Relaxed crystal structures

CeNi2Al5 (Immm), relaxed in PBE:
{"group": "Immm", "cell": {"a": 7.038, "b": 9.544, "c": 3.991}, "sites": [["Ce", "2a", 0, 0, 0], ["Ni", "4h", 0, 0.2593, 0.5], ["Al", "2b", 0, 0.5, 0.5], ["Al", "8n", 0.1901, 0.343, 0]]}

CeMg3Al5 (Imma), relaxed in PBE:
{"group": "Imma", "cell": {"a": 16.773, "b": 5.577, "c": 7.851}, "sites": [["Ce", "4e", 0, 0.25, 0.1332], ["Mg", "8i", 0.3329, 0.25, 0.1195], ["Al", "4b", 0, 0, 0.5], ["Al", "8f", 0.1629, 0, 0], ["Mg", "4d", 0.25, 0.25, 0.75], ["Al", "8i", 0.0806, 0.25, 0.7522]]}

CeMg8Al (C2/m), relaxed in PBE:
{"group": "C2/m", "cell": {"a": 22.306, "b": 3.125, "c": 15.045, "beta": 117.69}, "sites": [["Ce", "4i", 0.0143, 0, 0.1259], ["Al", "4i", 0.392, 0, 0.9475], ["Mg", "4i", 0.3796, 0, 0.136], ["Mg", "4i", 0.983, 0, 0.3313], ["Mg", "4i", 0.2232, 0, 0.0641], ["Mg", "4i", 0.1875, 0, 0.2436], ["Mg", "4i", 0.2134, 0, 0.5547], ["Mg", "4i", 0.1799, 0, 0.7375], ["Mg", "4i", 0.4208, 0, 0.4614], ["Mg", "4i", 0.3838, 0, 0.6452]]}
